Relaxed structures from a DFT study of an adlayer of (CH3)3CN on Si-terminated TaSi2(10-12)

They can include metastable forms and reference structures, such as a clean host or a free molecule. Learned potentials proposed many of the starting structures, and made any amorphous part.

A slab (C4H9NSi80Ta36), relaxed in rev-vdW-DF2 with the first 60 atoms held:
130
Lattice="14.3049 0 0 -1.4219 14.2341 0 0 0 27.5" pbc="T T F"
Si 10.787 1.638 6
Si 6.519 2.264 6.038
Si -0.297 5.197 6
Si 9.74 5.822 6.038
Si 2.923 8.755 6
Si 12.961 9.381 6.038
Si 6.144 12.314 6
Si 1.877 12.939 6.038
Si 13.721 0.529 6.488
Si 2.636 4.087 6.488
Si 5.857 7.646 6.488
Si 9.078 11.204 6.488
Ta 8.317 0.564 6.88
Si 4.068 1.101 6.86
Ta 11.538 4.123 6.88
Si 7.289 4.66 6.86
Ta 0.454 7.681 6.88
Si 10.509 8.218 6.86
Ta 3.675 11.24 6.88
Si -0.575 11.777 6.86
Ta 0.257 3.004 7.31
Ta 3.478 6.563 7.31
Ta 6.698 10.121 7.31
Ta 9.919 13.68 7.31
Ta 1.67 0.107 7.74
Ta 4.891 3.665 7.74
Ta 8.112 7.224 7.74
Ta 11.332 10.782 7.74
Si 9.069 3.049 7.759
Si 12.289 6.607 7.759
Si 1.205 10.166 7.759
Si 4.426 13.724 7.759
Si 12.182 1.921 8.132
Si 1.098 5.48 8.132
Si 4.319 9.038 8.132
Si 7.539 12.597 8.132
Si 6.761 2.045 8.581
Si 2.493 2.671 8.62
Si 9.981 5.604 8.581
Si 5.714 6.229 8.62
Si 13.202 9.162 8.581
Si 8.935 9.788 8.62
Si 2.118 12.721 8.581
Si 12.156 13.346 8.62
Si 9.695 0.936 9.069
Si 12.915 4.494 9.069
Si 1.831 8.053 9.069
Si 5.052 11.611 9.069
Si 0.042 1.508 9.442
Si 3.263 5.067 9.442
Si 6.483 8.625 9.442
Si 9.704 12.184 9.442
Ta 4.291 0.971 9.461
Ta 7.512 4.53 9.461
Ta 10.733 8.088 9.461
Ta -0.351 11.647 9.461
Ta 10.536 3.411 9.891
Ta -0.548 6.97 9.891
Ta 2.672 10.528 9.891
Ta 5.893 14.087 9.891
Ta 11.944 0.514 10.285
Si 5.049 3.44 10.313
Ta 0.868 4.078 10.289
Si 8.265 7.001 10.312
Ta 4.087 7.631 10.297
Si 11.48 10.551 10.313
Ta 7.311 11.191 10.304
Si 0.408 14.123 10.341
Si 8.179 2.326 10.692
Si 11.401 5.881 10.691
Si 0.316 9.435 10.687
Si 3.545 12.992 10.692
Si 2.712 2.467 11.241
Si 12.794 3.051 11.152
Si 1.693 6.639 11.168
Si 4.916 10.203 11.177
Si 12.352 13.127 11.207
Si 8.136 13.757 11.171
Si 5.923 6.013 11.254
Si 9.137 9.566 11.251
Si 5.648 1.335 11.697
Si 8.87 4.916 11.706
Si 12.086 8.458 11.705
Si 1.017 12.032 11.696
Ta 3.504 4.974 12.023
Ta 6.722 8.522 12.026
Ta 9.941 12.077 12.026
Ta 0.307 1.381 12.105
Si 10.41 1.92 12.216
Si 13.617 5.488 12.204
Si 2.544 9.041 12.198
Si 5.763 12.597 12.211
Ta 6.547 3.783 12.382
Ta 9.762 7.341 12.386
Ta 12.985 10.861 12.389
Ta 3.273 0.256 12.47
Ta 7.905 0.914 12.83
Ta 11.136 4.469 12.827
Ta 0.046 8.034 12.835
Ta 3.269 11.593 12.835
Si 12.205 0.266 12.909
Si 1.093 3.879 12.901
Si 4.347 7.384 12.941
Si 7.579 10.931 12.949
Si 4.224 2.69 13.208
Si 7.373 6.219 13.236
Si 10.576 9.767 13.235
Si -0.611 13.153 13.234
Si 12.816 2.707 13.567
Si 8.872 3.314 13.613
Si 1.694 6.227 13.578
Si 12.087 6.871 13.622
Si 4.886 9.755 13.577
Si 1.018 10.404 13.623
Si 8.11 13.322 13.572
Si 4.222 13.989 13.614
N 1.526 0.405 13.855
H 2.733 2.429 15.295
C 1.498 0.63 15.374
H 0.975 2.751 15.422
H 13.632 0.878 15.521
H 3.57 0.012 15.681
C 1.787 2.082 15.742
H 0.98 12.902 15.728
H 12.765 13.423 15.717
C 0.125 0.244 15.934
C 1.139 13.957 16.007
H 1.884 2.164 16.834
H 0.125 0.367 17.027
H 1.092 14.034 17.103

A slab (C4H9NSi80Ta36), relaxed in rev-vdW-DF2 with the first 60 atoms held:
130
Lattice="14.3049 0 0 -1.4219 14.2341 0 0 0 27.5" pbc="T T F"
Si 10.787 1.638 6
Si 6.519 2.264 6.038
Si -0.297 5.197 6
Si 9.74 5.822 6.038
Si 2.923 8.755 6
Si 12.961 9.381 6.038
Si 6.144 12.314 6
Si 1.877 12.939 6.038
Si 13.721 0.529 6.488
Si 2.636 4.087 6.488
Si 5.857 7.646 6.488
Si 9.078 11.204 6.488
Ta 8.317 0.564 6.88
Si 4.068 1.101 6.86
Ta 11.538 4.123 6.88
Si 7.289 4.66 6.86
Ta 0.454 7.681 6.88
Si 10.509 8.218 6.86
Ta 3.675 11.24 6.88
Si -0.575 11.777 6.86
Ta 0.257 3.004 7.31
Ta 3.478 6.563 7.31
Ta 6.698 10.121 7.31
Ta 9.919 13.68 7.31
Ta 1.67 0.107 7.74
Ta 4.891 3.665 7.74
Ta 8.112 7.224 7.74
Ta 11.332 10.782 7.74
Si 9.069 3.049 7.759
Si 12.289 6.607 7.759
Si 1.205 10.166 7.759
Si 4.426 13.724 7.759
Si 12.182 1.921 8.132
Si 1.098 5.48 8.132
Si 4.319 9.038 8.132
Si 7.539 12.597 8.132
Si 6.761 2.045 8.581
Si 2.493 2.671 8.62
Si 9.981 5.604 8.581
Si 5.714 6.229 8.62
Si 13.202 9.162 8.581
Si 8.935 9.788 8.62
Si 2.118 12.721 8.581
Si 12.156 13.346 8.62
Si 9.695 0.936 9.069
Si 12.915 4.494 9.069
Si 1.831 8.053 9.069
Si 5.052 11.611 9.069
Si 0.042 1.508 9.442
Si 3.263 5.067 9.442
Si 6.483 8.625 9.442
Si 9.704 12.184 9.442
Ta 4.291 0.971 9.461
Ta 7.512 4.53 9.461
Ta 10.733 8.088 9.461
Ta -0.351 11.647 9.461
Ta 10.536 3.411 9.891
Ta -0.548 6.97 9.891
Ta 2.672 10.528 9.891
Ta 5.893 14.087 9.891
Ta 11.944 0.514 10.285
Si 5.049 3.44 10.313
Ta 0.868 4.078 10.29
Si 8.265 7.001 10.312
Ta 4.087 7.631 10.297
Si 11.479 10.551 10.313
Ta 7.311 11.191 10.304
Si 0.408 14.123 10.341
Si 8.179 2.326 10.692
Si 11.401 5.881 10.691
Si 0.316 9.435 10.687
Si 3.545 12.992 10.691
Si 2.713 2.467 11.241
Si 12.794 3.052 11.152
Si 1.693 6.639 11.168
Si 4.916 10.203 11.177
Si 12.352 13.127 11.208
Si 8.137 13.758 11.171
Si 5.923 6.013 11.254
Si 9.137 9.566 11.251
Si 5.647 1.336 11.698
Si 8.87 4.916 11.706
Si 12.086 8.458 11.705
Si 1.017 12.032 11.695
Ta 3.504 4.975 12.023
Ta 6.722 8.522 12.026
Ta 9.941 12.077 12.026
Ta 0.307 1.381 12.106
Si 10.41 1.92 12.216
Si 13.617 5.488 12.204
Si 2.543 9.042 12.199
Si 5.763 12.598 12.211
Ta 6.546 3.783 12.383
Ta 9.762 7.341 12.386
Ta 12.985 10.861 12.389
Ta 3.272 0.256 12.472
Ta 7.905 0.914 12.83
Ta 11.135 4.469 12.826
Ta 0.045 8.035 12.835
Ta 3.269 11.593 12.834
Si 12.205 0.266 12.908
Si 1.094 3.88 12.902
Si 4.346 7.385 12.94
Si 7.58 10.931 12.949
Si 4.223 2.691 13.209
Si 7.373 6.219 13.236
Si 10.576 9.767 13.234
Si -0.609 13.151 13.233
Si 12.812 2.704 13.567
Si 8.872 3.314 13.613
Si 1.695 6.229 13.578
Si 12.087 6.871 13.621
Si 4.887 9.756 13.577
Si 1.017 10.406 13.625
Si 8.108 13.321 13.572
Si 4.222 13.987 13.614
N 1.525 0.404 13.856
H 2.72 2.431 15.303
C 1.494 0.627 15.374
H 0.961 2.745 15.415
H 13.624 0.852 15.521
H 3.57 0.029 15.682
C 1.772 2.08 15.742
H 0.993 12.908 15.723
H 12.775 13.404 15.718
C 0.124 0.227 15.934
C 1.142 13.962 16.006
H 1.861 2.166 16.835
H 0.121 0.351 17.027
H 1.094 14.036 17.103

A slab (C4H9NSi80Ta36), relaxed in rev-vdW-DF2 with the first 60 atoms held:
130
Lattice="14.3049 0 0 -1.4219 14.2341 0 0 0 27.5" pbc="T T F"
Si 10.787 1.638 6
Si 6.519 2.264 6.038
Si -0.297 5.197 6
Si 9.74 5.822 6.038
Si 2.923 8.755 6
Si 12.961 9.381 6.038
Si 6.144 12.314 6
Si 1.877 12.939 6.038
Si 13.721 0.529 6.488
Si 2.636 4.087 6.488
Si 5.857 7.646 6.488
Si 9.078 11.204 6.488
Ta 8.317 0.564 6.88
Si 4.068 1.101 6.86
Ta 11.538 4.123 6.88
Si 7.289 4.66 6.86
Ta 0.454 7.681 6.88
Si 10.509 8.218 6.86
Ta 3.675 11.24 6.88
Si -0.575 11.777 6.86
Ta 0.257 3.004 7.31
Ta 3.478 6.563 7.31
Ta 6.698 10.121 7.31
Ta 9.919 13.68 7.31
Ta 1.67 0.107 7.74
Ta 4.891 3.665 7.74
Ta 8.112 7.224 7.74
Ta 11.332 10.782 7.74
Si 9.069 3.049 7.759
Si 12.289 6.607 7.759
Si 1.205 10.166 7.759
Si 4.426 13.724 7.759
Si 12.182 1.921 8.132
Si 1.098 5.48 8.132
Si 4.319 9.038 8.132
Si 7.539 12.597 8.132
Si 6.761 2.045 8.581
Si 2.493 2.671 8.62
Si 9.981 5.604 8.581
Si 5.714 6.229 8.62
Si 13.202 9.162 8.581
Si 8.935 9.788 8.62
Si 2.118 12.721 8.581
Si 12.156 13.346 8.62
Si 9.695 0.936 9.069
Si 12.915 4.494 9.069
Si 1.831 8.053 9.069
Si 5.052 11.611 9.069
Si 0.042 1.508 9.442
Si 3.263 5.067 9.442
Si 6.483 8.625 9.442
Si 9.704 12.184 9.442
Ta 4.291 0.971 9.461
Ta 7.512 4.53 9.461
Ta 10.733 8.088 9.461
Ta -0.351 11.647 9.461
Ta 10.536 3.411 9.891
Ta -0.548 6.97 9.891
Ta 2.672 10.528 9.891
Ta 5.893 14.087 9.891
Ta 11.951 0.513 10.3
Si 5.045 3.438 10.309
Ta 0.866 4.074 10.306
Si 8.285 7.005 10.326
Ta 4.089 7.635 10.302
Si 11.481 10.568 10.309
Ta 7.31 11.189 10.306
Si 0.401 14.122 10.312
Si 8.175 2.322 10.69
Si 11.393 5.885 10.723
Si 0.319 9.446 10.687
Si 3.535 13.005 10.695
Si 12.774 3.08 11.185
Si 5.914 6.008 11.222
Si 1.701 6.644 11.169
Si 9.159 9.557 11.238
Si 4.918 10.204 11.177
Si 12.369 13.13 11.249
Si 8.135 13.758 11.174
Si 2.695 2.456 11.257
Si 5.645 1.357 11.709
Si 8.853 4.91 11.698
Si 12.073 8.489 11.702
Si 1.004 12.039 11.709
Ta 0.28 1.409 12.027
Ta 3.509 4.968 12.023
Ta 6.729 8.523 12.024
Ta 9.949 12.082 12.018
Si 10.418 1.913 12.204
Si 13.623 5.468 12.169
Si 2.556 9.053 12.208
Si 5.763 12.594 12.203
Ta 3.319 0.229 12.385
Ta 6.535 3.781 12.381
Ta 12.981 10.904 12.39
Ta 9.758 7.332 12.499
Ta 7.907 0.902 12.828
Ta 0.084 8.062 12.833
Ta 3.27 11.594 12.834
Si 12.228 0.247 12.942
Ta 11.093 4.49 12.88
Si 4.362 7.381 12.943
Si 7.587 10.921 12.949
Si 1.13 3.836 12.959
Si 4.141 2.666 13.236
Si 7.297 6.223 13.216
Si 10.556 9.821 13.242
Si -0.501 13.344 13.242
Si 12.72 2.623 13.585
Si 8.845 3.255 13.579
Si 1.719 6.228 13.574
Si 12.257 6.95 13.604
Si 4.881 9.756 13.581
Si 1.012 10.447 13.613
Si 8.095 13.292 13.575
Si 4.227 13.985 13.613
N 10.787 6.23 14.248
H 8.394 6.249 15.688
H 9.135 4.631 15.833
C 10.574 6.271 15.76
H 9.832 8.325 15.819
H 11.602 8.19 15.988
H 11.662 4.405 16.069
C 9.221 5.683 16.143
H 12.684 5.866 16.165
C 10.641 7.719 16.254
C 11.692 5.45 16.413
H 9.102 5.727 17.236
H 10.544 7.742 17.349
H 11.583 5.462 17.507

A slab (C4H9NSi80Ta36), relaxed in rev-vdW-DF2 with the first 60 atoms held:
130
Lattice="14.3049 0 0 -1.4219 14.2341 0 0 0 27.5" pbc="T T F"
Si 10.787 1.638 6
Si 6.519 2.264 6.038
Si -0.297 5.197 6
Si 9.74 5.822 6.038
Si 2.923 8.755 6
Si 12.961 9.381 6.038
Si 6.144 12.314 6
Si 1.877 12.939 6.038
Si 13.721 0.529 6.488
Si 2.636 4.087 6.488
Si 5.857 7.646 6.488
Si 9.078 11.204 6.488
Ta 8.317 0.564 6.88
Si 4.068 1.101 6.86
Ta 11.538 4.123 6.88
Si 7.289 4.66 6.86
Ta 0.454 7.681 6.88
Si 10.509 8.218 6.86
Ta 3.675 11.24 6.88
Si -0.575 11.777 6.86
Ta 0.257 3.004 7.31
Ta 3.478 6.563 7.31
Ta 6.698 10.121 7.31
Ta 9.919 13.68 7.31
Ta 1.67 0.107 7.74
Ta 4.891 3.665 7.74
Ta 8.112 7.224 7.74
Ta 11.332 10.782 7.74
Si 9.069 3.049 7.759
Si 12.289 6.607 7.759
Si 1.205 10.166 7.759
Si 4.426 13.724 7.759
Si 12.182 1.921 8.132
Si 1.098 5.48 8.132
Si 4.319 9.038 8.132
Si 7.539 12.597 8.132
Si 6.761 2.045 8.581
Si 2.493 2.671 8.62
Si 9.981 5.604 8.581
Si 5.714 6.229 8.62
Si 13.202 9.162 8.581
Si 8.935 9.788 8.62
Si 2.118 12.721 8.581
Si 12.156 13.346 8.62
Si 9.695 0.936 9.069
Si 12.915 4.494 9.069
Si 1.831 8.053 9.069
Si 5.052 11.611 9.069
Si 0.042 1.508 9.442
Si 3.263 5.067 9.442
Si 6.483 8.625 9.442
Si 9.704 12.184 9.442
Ta 4.291 0.971 9.461
Ta 7.512 4.53 9.461
Ta 10.733 8.088 9.461
Ta -0.351 11.647 9.461
Ta 10.536 3.411 9.891
Ta -0.548 6.97 9.891
Ta 2.672 10.528 9.891
Ta 5.893 14.087 9.891
Ta 11.952 0.523 10.301
Si 5.034 3.453 10.32
Ta 0.865 4.074 10.293
Si 8.265 7 10.311
Ta 4.084 7.617 10.324
Si 11.49 10.563 10.311
Ta 7.307 11.194 10.3
Si 0.406 14.121 10.311
Si 8.182 2.321 10.69
Si 11.404 5.88 10.69
Si 0.307 9.44 10.685
Si 3.54 12.998 10.693
Si 12.777 3.086 11.169
Si 1.686 6.623 11.17
Si 9.141 9.57 11.247
Si 4.912 10.191 11.16
Si 8.14 13.764 11.168
Si 2.696 2.474 11.273
Si 5.925 6.003 11.253
Si 12.354 13.135 11.261
Si 5.652 1.357 11.697
Si 8.897 4.899 11.673
Si 12.081 8.481 11.704
Si 0.996 12.041 11.71
Ta 0.284 1.416 12.025
Ta 3.498 4.972 12.046
Ta 6.721 8.523 12.037
Ta 9.934 12.081 12.032
Si 10.409 1.927 12.219
Si 13.574 5.477 12.166
Si 2.471 9.099 12.193
Si 5.768 12.625 12.201
Ta 3.326 0.23 12.379
Ta 6.57 3.773 12.376
Ta 9.773 7.341 12.38
Ta 12.984 10.906 12.385
Ta 7.91 0.924 12.838
Ta 11.129 4.478 12.838
Ta 0.028 8.05 12.823
Ta 3.261 11.621 12.844
Si 12.222 0.292 12.938
Si 1.09 3.925 12.947
Si 4.354 7.681 12.942
Si 7.578 10.997 12.929
Si 4.181 2.653 13.237
Si 7.462 6.213 13.183
Si 10.587 9.779 13.235
Si -0.494 13.348 13.237
Si 12.82 2.707 13.582
Si 8.864 3.333 13.62
Si 1.71 6.285 13.585
Si 12.096 6.873 13.627
Si 5.179 10.101 13.582
Si 0.991 10.458 13.649
Si 8.171 13.398 13.582
Si 4.221 14.012 13.623
N 3.544 6.386 13.928
H 5.593 5.001 15.22
C 3.821 6.249 15.442
H 5.944 6.749 15.354
H 3.185 4.155 15.526
C 5.287 5.938 15.708
H 4.048 8.406 15.734
H 1.89 5.319 15.949
H 2.377 7.821 15.939
C 2.973 5.114 16.024
C 3.436 7.573 16.114
H 5.447 5.83 16.791
H 3.207 5.006 17.093
H 3.6 7.501 17.199

A slab (C4H9NSi80Ta36), relaxed in rev-vdW-DF2 with the first 60 atoms held:
130
Lattice="14.3049 0 0 -1.4219 14.2341 0 0 0 27.5" pbc="T T F"
Si 10.787 1.638 6
Si 6.519 2.264 6.038
Si -0.297 5.197 6
Si 9.74 5.822 6.038
Si 2.923 8.755 6
Si 12.961 9.381 6.038
Si 6.144 12.314 6
Si 1.877 12.939 6.038
Si 13.721 0.529 6.488
Si 2.636 4.087 6.488
Si 5.857 7.646 6.488
Si 9.078 11.204 6.488
Ta 8.317 0.564 6.88
Si 4.068 1.101 6.86
Ta 11.538 4.123 6.88
Si 7.289 4.66 6.86
Ta 0.454 7.681 6.88
Si 10.509 8.218 6.86
Ta 3.675 11.24 6.88
Si -0.575 11.777 6.86
Ta 0.257 3.004 7.31
Ta 3.478 6.563 7.31
Ta 6.698 10.121 7.31
Ta 9.919 13.68 7.31
Ta 1.67 0.107 7.74
Ta 4.891 3.665 7.74
Ta 8.112 7.224 7.74
Ta 11.332 10.782 7.74
Si 9.069 3.049 7.759
Si 12.289 6.607 7.759
Si 1.205 10.166 7.759
Si 4.426 13.724 7.759
Si 12.182 1.921 8.132
Si 1.098 5.48 8.132
Si 4.319 9.038 8.132
Si 7.539 12.597 8.132
Si 6.761 2.045 8.581
Si 2.493 2.671 8.62
Si 9.981 5.604 8.581
Si 5.714 6.229 8.62
Si 13.202 9.162 8.581
Si 8.935 9.788 8.62
Si 2.118 12.721 8.581
Si 12.156 13.346 8.62
Si 9.695 0.936 9.069
Si 12.915 4.494 9.069
Si 1.831 8.053 9.069
Si 5.052 11.611 9.069
Si 0.042 1.508 9.442
Si 3.263 5.067 9.442
Si 6.483 8.625 9.442
Si 9.704 12.184 9.442
Ta 4.291 0.971 9.461
Ta 7.512 4.53 9.461
Ta 10.733 8.088 9.461
Ta -0.351 11.647 9.461
Ta 10.536 3.411 9.891
Ta -0.548 6.97 9.891
Ta 2.672 10.528 9.891
Ta 5.893 14.087 9.891
Ta 11.949 0.519 10.303
Si 5.045 3.452 10.311
Ta 0.876 4.073 10.299
Si 8.266 7.007 10.313
Ta 4.086 7.635 10.303
Si 11.487 10.56 10.312
Ta 7.304 11.196 10.304
Si 0.397 14.121 10.302
Si 8.184 2.322 10.693
Si 11.402 5.888 10.693
Si 0.322 9.442 10.696
Si 3.536 12.994 10.685
Si 12.777 3.089 11.173
Si 1.695 6.643 11.175
Si 4.91 10.203 11.179
Si 12.36 13.13 11.242
Si 8.14 13.765 11.185
Si 2.703 2.445 11.311
Si 5.917 6.019 11.259
Si 9.137 9.576 11.256
Si 5.67 1.333 11.655
Si 8.881 4.928 11.703
Si 12.093 8.479 11.706
Si 1.008 12.04 11.696
Ta 0.277 1.412 12.019
Ta 3.498 4.966 12.038
Ta 6.718 8.525 12.027
Ta 9.951 12.086 12.028
Si 10.412 1.92 12.212
Si 13.617 5.494 12.211
Si 2.539 9.053 12.221
Si 5.776 12.589 12.192
Ta 3.321 0.197 12.424
Ta 6.571 3.792 12.361
Ta 9.767 7.351 12.383
Ta 12.997 10.904 12.377
Ta 7.913 0.917 12.845
Ta 11.134 4.478 12.834
Ta 0.049 8.045 12.841
Ta 3.278 11.642 12.842
Si 12.229 0.26 12.949
Si 1.087 3.842 12.931
Si 4.35 7.397 12.944
Si 7.582 10.931 12.938
Si 4.311 2.696 13.228
Si 7.378 6.221 13.234
Si 10.592 9.785 13.234
Si -0.532 13.338 13.238
Si 12.745 2.637 13.577
Si 8.878 3.31 13.608
Si 1.693 6.23 13.588
Si 12.089 6.884 13.62
Si 4.897 9.793 13.587
Si 1.023 10.459 13.628
Si 8.103 13.309 13.587
Si 4.149 14.159 13.718
N 4.116 1.217 14.25
H 1.608 1.483 15.313
H 2.475 3.031 15.519
C 3.74 1.262 15.714
H 1.438 13.495 15.711
C 2.405 1.99 15.876
H 4.946 3.047 16.073
H 3.147 13.527 16.204
H 5.816 1.516 16.341
C 2.192 14.074 16.265
C 4.845 2.02 16.46
H 2.119 2.017 16.939
H 1.895 14.116 17.323
H 4.611 2.079 17.533

A slab (Si80Ta36), relaxed in rev-vdW-DF2 with the first 60 atoms held:
116
Lattice="14.3049 0 0 -1.4219 14.2341 0 0 0 20" pbc="T T F"
Si 10.787 1.638 6
Si 6.519 2.264 6.038
Si -0.297 5.197 6
Si 9.74 5.822 6.038
Si 2.923 8.755 6
Si 12.961 9.381 6.038
Si 6.144 12.314 6
Si 1.877 12.939 6.038
Si 13.721 0.529 6.488
Si 2.636 4.087 6.488
Si 5.857 7.646 6.488
Si 9.078 11.204 6.488
Ta 8.317 0.564 6.88
Si 4.068 1.101 6.86
Ta 11.538 4.123 6.88
Si 7.289 4.66 6.86
Ta 0.454 7.681 6.88
Si 10.509 8.218 6.86
Ta 3.675 11.24 6.88
Si -0.575 11.777 6.86
Ta 0.257 3.004 7.31
Ta 3.478 6.563 7.31
Ta 6.698 10.121 7.31
Ta 9.919 13.68 7.31
Ta 1.67 0.107 7.74
Ta 4.891 3.665 7.74
Ta 8.112 7.224 7.74
Ta 11.332 10.782 7.74
Si 9.069 3.049 7.759
Si 12.289 6.607 7.759
Si 1.205 10.166 7.759
Si 4.426 13.724 7.759
Si 12.182 1.921 8.132
Si 1.098 5.48 8.132
Si 4.319 9.038 8.132
Si 7.539 12.597 8.132
Si 6.761 2.045 8.581
Si 2.493 2.671 8.62
Si 9.981 5.604 8.581
Si 5.714 6.229 8.62
Si 13.202 9.162 8.581
Si 8.935 9.788 8.62
Si 2.118 12.721 8.581
Si 12.156 13.346 8.62
Si 9.695 0.936 9.069
Si 12.915 4.494 9.069
Si 1.831 8.053 9.069
Si 5.052 11.611 9.069
Si 0.042 1.508 9.442
Si 3.263 5.067 9.442
Si 6.483 8.625 9.442
Si 9.704 12.184 9.442
Ta 4.291 0.971 9.461
Ta 7.512 4.53 9.461
Ta 10.733 8.088 9.461
Ta -0.351 11.647 9.461
Ta 10.536 3.411 9.891
Ta -0.548 6.97 9.891
Ta 2.672 10.528 9.891
Ta 5.893 14.087 9.891
Ta 11.95 0.516 10.301
Si 5.045 3.445 10.313
Ta 0.866 4.075 10.301
Si 8.266 7.003 10.312
Ta 4.087 7.634 10.302
Si 11.487 10.561 10.313
Ta 7.308 11.192 10.301
Si 0.402 14.12 10.313
Si 8.179 2.328 10.696
Si 11.4 5.886 10.696
Si 0.316 9.445 10.696
Si 3.537 13.003 10.696
Si 12.777 3.085 11.176
Si 1.693 6.644 11.176
Si 4.914 10.203 11.176
Si 8.134 13.761 11.175
Si 2.698 2.456 11.258
Si 5.919 6.015 11.257
Si 9.14 9.574 11.258
Si 12.36 13.132 11.257
Si 5.648 1.36 11.709
Si 8.87 4.918 11.708
Si 12.09 8.476 11.708
Si 1.006 12.035 11.708
Ta 0.283 1.41 12.024
Ta 3.503 4.969 12.024
Ta 6.725 8.527 12.023
Ta 9.945 12.086 12.023
Si 10.404 1.925 12.21
Si 13.626 5.484 12.21
Si 2.54 9.043 12.21
Si 5.761 12.601 12.21
Ta 3.322 0.229 12.386
Ta 6.543 3.788 12.386
Ta 9.764 7.346 12.386
Ta 12.985 10.905 12.385
Ta 7.91 0.917 12.836
Ta 11.131 4.475 12.836
Ta 0.047 8.034 12.837
Ta 3.268 11.592 12.836
Si 12.213 0.265 12.943
Si 1.129 3.822 12.943
Si 4.35 7.381 12.944
Si 7.57 10.94 12.944
Si 4.156 2.667 13.235
Si 7.375 6.225 13.234
Si 10.597 9.784 13.234
Si -0.487 13.342 13.234
Si 12.756 2.642 13.578
Si 8.867 3.316 13.617
Si 1.668 6.199 13.578
Si 12.089 6.874 13.617
Si 4.891 9.759 13.578
Si 1.004 10.434 13.617
Si 8.111 13.319 13.577
Si 4.225 13.992 13.617

A slab (C8H18N2Si80Ta36), relaxed in rev-vdW-DF2 with the first 60 atoms held:
144
Lattice="14.3049 0 0 -1.4219 14.2341 0 0 0 27.5" pbc="T T F"
Si 10.787 1.638 6
Si 6.519 2.264 6.038
Si -0.297 5.197 6
Si 9.74 5.822 6.038
Si 2.923 8.755 6
Si 12.961 9.381 6.038
Si 6.144 12.314 6
Si 1.877 12.939 6.038
Si 13.721 0.529 6.488
Si 2.636 4.087 6.488
Si 5.857 7.646 6.488
Si 9.078 11.204 6.488
Ta 8.317 0.564 6.88
Si 4.068 1.101 6.86
Ta 11.538 4.123 6.88
Si 7.289 4.66 6.86
Ta 0.454 7.681 6.88
Si 10.509 8.218 6.86
Ta 3.675 11.24 6.88
Si -0.575 11.777 6.86
Ta 0.257 3.004 7.31
Ta 3.478 6.563 7.31
Ta 6.698 10.121 7.31
Ta 9.919 13.68 7.31
Ta 1.67 0.107 7.74
Ta 4.891 3.665 7.74
Ta 8.112 7.224 7.74
Ta 11.332 10.782 7.74
Si 9.069 3.049 7.759
Si 12.289 6.607 7.759
Si 1.205 10.166 7.759
Si 4.426 13.724 7.759
Si 12.182 1.921 8.132
Si 1.098 5.48 8.132
Si 4.319 9.038 8.132
Si 7.539 12.597 8.132
Si 6.761 2.045 8.581
Si 2.493 2.671 8.62
Si 9.981 5.604 8.581
Si 5.714 6.229 8.62
Si 13.202 9.162 8.581
Si 8.935 9.788 8.62
Si 2.118 12.721 8.581
Si 12.156 13.346 8.62
Si 9.695 0.936 9.069
Si 12.915 4.494 9.069
Si 1.831 8.053 9.069
Si 5.052 11.611 9.069
Si 0.042 1.508 9.442
Si 3.263 5.067 9.442
Si 6.483 8.625 9.442
Si 9.704 12.184 9.442
Ta 4.291 0.971 9.461
Ta 7.512 4.53 9.461
Ta 10.733 8.088 9.461
Ta -0.351 11.647 9.461
Ta 10.536 3.411 9.891
Ta -0.548 6.97 9.891
Ta 2.672 10.528 9.891
Ta 5.893 14.087 9.891
Ta 11.945 0.512 10.282
Si 5.043 3.43 10.313
Ta 0.872 4.078 10.293
Si 8.272 7.003 10.339
Ta 4.082 7.629 10.282
Si 11.484 10.547 10.313
Ta 7.313 11.195 10.292
Si 0.409 14.12 10.339
Si 8.179 2.317 10.683
Si 11.41 5.869 10.685
Si 0.316 9.434 10.683
Si 3.547 12.986 10.685
Si 2.708 2.461 11.236
Si 12.796 3.054 11.154
Si 5.912 6.007 11.203
Si 1.696 6.637 11.164
Si 9.149 9.578 11.237
Si 4.932 10.171 11.154
Si 12.353 13.124 11.203
Si 8.137 13.754 11.164
Si 5.644 1.316 11.693
Si 8.882 4.912 11.692
Si 12.085 8.433 11.693
Si 1.018 12.029 11.692
Ta 3.498 4.966 12.026
Ta 9.94 12.083 12.026
Ta 0.302 1.376 12.107
Ta 6.743 8.493 12.107
Si 10.413 1.919 12.205
Si 13.618 5.485 12.208
Si 2.549 9.035 12.206
Si 5.755 12.602 12.207
Ta 6.548 3.739 12.389
Ta 12.989 10.856 12.389
Ta 3.271 0.251 12.473
Ta 9.712 7.369 12.473
Ta 7.903 0.917 12.829
Ta 11.136 4.472 12.825
Ta 0.04 8.034 12.829
Ta 3.273 11.589 12.825
Si 12.203 0.269 12.906
Si 1.099 3.877 12.907
Si 4.34 7.386 12.906
Si 7.54 10.994 12.906
Si 4.208 2.675 13.205
Si 7.25 6.033 13.23
Si 10.649 9.791 13.205
Si -0.613 13.15 13.229
Si 12.816 2.707 13.568
Si 8.886 3.285 13.621
Si 1.697 6.239 13.573
Si 12.084 6.869 13.618
Si 4.956 9.826 13.569
Si 1.022 10.403 13.621
Si 8.139 13.356 13.573
Si 4.221 13.985 13.619
N 1.527 0.398 13.857
N 7.967 7.515 13.858
H 2.699 2.439 15.3
H 9.118 9.571 15.29
C 1.496 0.62 15.375
H 0.935 2.731 15.425
C 7.938 7.739 15.375
H 7.352 9.844 15.428
H 13.624 0.821 15.519
H 5.758 7.913 15.518
H 3.579 0.049 15.689
C 1.757 2.076 15.744
H 8.908 5.808 15.726
H 6.373 6.246 15.732
H 10.029 7.192 15.688
C 8.184 9.198 15.742
H 1.021 12.912 15.726
H 12.795 13.379 15.721
C 0.131 0.206 15.935
C 6.578 7.312 15.939
C 9.028 6.867 16.009
C 1.154 13.969 16.009
H 1.852 2.158 16.838
H 8.285 9.283 16.834
H 0.125 0.334 17.028
H 6.57 7.448 17.031
H 8.974 6.94 17.105
H 1.099 14.042 17.106
